Relaxed crystal structures

CsBOS (R3m), relaxed in r2SCAN+rVV10:
{"group": "R3m", "cell": {"a": 12.247, "c": 7.075}, "sites": [["Cs", "9b", 0.8098, 0.1902, 0.345], ["B", "9b", 0.067, 0.933, 0.5184], ["O", "9b", 0.9356, 0.0644, 0.5174], ["S", "9b", 0.1507, 0.8493, 0.5079]]}

CsBOS (Cmc21), relaxed in r2SCAN+rVV10:
{"group": "Cmc2_1", "cell": {"a": 5.269, "b": 16.546, "c": 4.533}, "sites": [["Cs", "4a", 0, 0.1461, 0], ["B", "4a", 0, 0.4588, 0.0877], ["O", "4a", 0, 0.4774, 0.3896], ["S", "4a", 0, 0.3539, 0.9906]]}

CsBS2 (I4/mcm), relaxed in r2SCAN+rVV10:
{"group": "I4/mcm", "cell": {"a": 7.57, "c": 8.922}, "sites": [["Cs", "4a", 0, 0, 0.25], ["B", "4d", 0, 0.5, 0], ["S", "8h", 0.1563, 0.6563, 0]]}

CsBS2 (I4/mcm), relaxed in r2SCAN:
{"group": "I4/mcm", "cell": {"a": 7.649, "c": 9.172}, "sites": [["Cs", "4a", 0, 0, 0.25], ["B", "4d", 0, 0.5, 0], ["S", "8h", 0.1547, 0.6547, 0]]}

Cs2AlBS4 (C2), relaxed in r2SCAN+rVV10:
{"group": "C2", "cell": {"a": 7.237, "b": 12.105, "c": 5.523, "beta": 112.1}, "sites": [["Cs", "2a", 0, 0.354, 0], ["Cs", "2b", 0, 0.6474, 0.5], ["Al", "2a", 0, 0.0009, 0], ["B", "2b", 0, 0.004, 0.5], ["S", "4c", 0.1633, 0.0961, 0.7975], ["S", "4c", 0.8348, 0.9105, 0.6303]]}

Cs2AlBS4 (P-1), relaxed in r2SCAN+rVV10:
{"group": "P-1", "cell": {"a": 7.061, "b": 14.102, "c": 5.505, "alpha": 100.9, "beta": 101.2, "gamma": 118.69}, "sites": [["Cs", "2i", 0.3477, 0.5725, 0.7292], ["Cs", "2i", 0.642, 0.9258, 0.2303], ["Al", "2i", 0.9955, 0.7515, 0.7467], ["B", "2i", -0.0012, 0.7497, 0.2466], ["S", "2i", 0.2545, 0.7854, 0.5442], ["S", "2i", 0.9261, 0.6217, 0.9498], ["S", "2i", 0.7386, 0.7128, 0.3748], ["S", "2i", 0.0741, 0.8803, 0.1176]]}

Cs2AlBS4 (P2/c), relaxed in r2SCAN+rVV10:
{"group": "P2/n", "cell": {"a": 7.217, "b": 12.123, "c": 5.523, "beta": 111.79}, "sites": [["Cs", "2e", 0.25, 0.8988, 0.25], ["Cs", "2f", 0.25, 0.6049, 0.75], ["Al", "2e", 0.25, 0.2529, 0.25], ["B", "2f", 0.25, 0.2497, 0.75], ["S", "4g", 0.0879, 0.1574, 0.4542], ["S", "4g", 0.4168, 0.3426, 0.6191]]}

Cs2AlBS4 (Pmmn), relaxed in r2SCAN+rVV10:
{"group": "Pmmn", "origin": 1, "cell": {"a": 7.07, "b": 11.484, "c": 5.481}, "sites": [["Cs", "4e", 0, 0.3217, 0.2507], ["Al", "2a", 0, 0, 0.469], ["B", "2a", 0, 0, -0.026], ["S", "4f", 0.2245, 0, 0.1842], ["S", "4e", 0, 0.1369, 0.7574]]}

Cs2BeSiS4 (C2), relaxed in r2SCAN+rVV10:
{"group": "C2", "cell": {"a": 7.224, "b": 12.155, "c": 5.486, "beta": 112.04}, "sites": [["Cs", "2a", 0, 0.354, 0], ["Cs", "2b", 0, 0.647, 0.5], ["Be", "2a", 0, 0.9995, 0], ["Si", "2b", 0, 0.0018, 0.5], ["S", "4c", 0.1709, 0.0959, 0.8349], ["S", "4c", 0.8295, 0.9053, 0.662]]}

Cs2AlBS4 (Fddd), relaxed in r2SCAN+rVV10:
{"group": "Fddd", "origin": 1, "cell": {"a": 5.499, "b": 13.358, "c": 24.317}, "sites": [["Cs", "16g", 0, 0, 0.1757], ["Al", "8a", 0, 0, 0], ["B", "8b", 0, 0, 0.5], ["S", "32h", 0.7146, 0.0825, 0.0464]]}

Cs2AlBS4 (P-1), relaxed in r2SCAN:
{"group": "P-1", "cell": {"a": 7.65, "b": 12.6, "c": 5.806, "alpha": 83.51, "beta": 111.29, "gamma": 92.39}, "sites": [["Cs", "2i", 0.502, 0.1457, 0.7101], ["Cs", "2i", 0.0019, 0.6537, 0.8062], ["Al", "2i", -0.0001, 0.9972, 0.2503], ["B", "2i", 0.6881, 0.5081, 0.3477], ["S", "2i", 0.172, 0.0974, 0.0635], ["S", "2i", 0.8201, 0.0925, 0.3865], ["S", "2i", 0.6875, 0.6188, 0.1597], ["S", "2i", 0.7137, 0.3983, 0.5468]]}
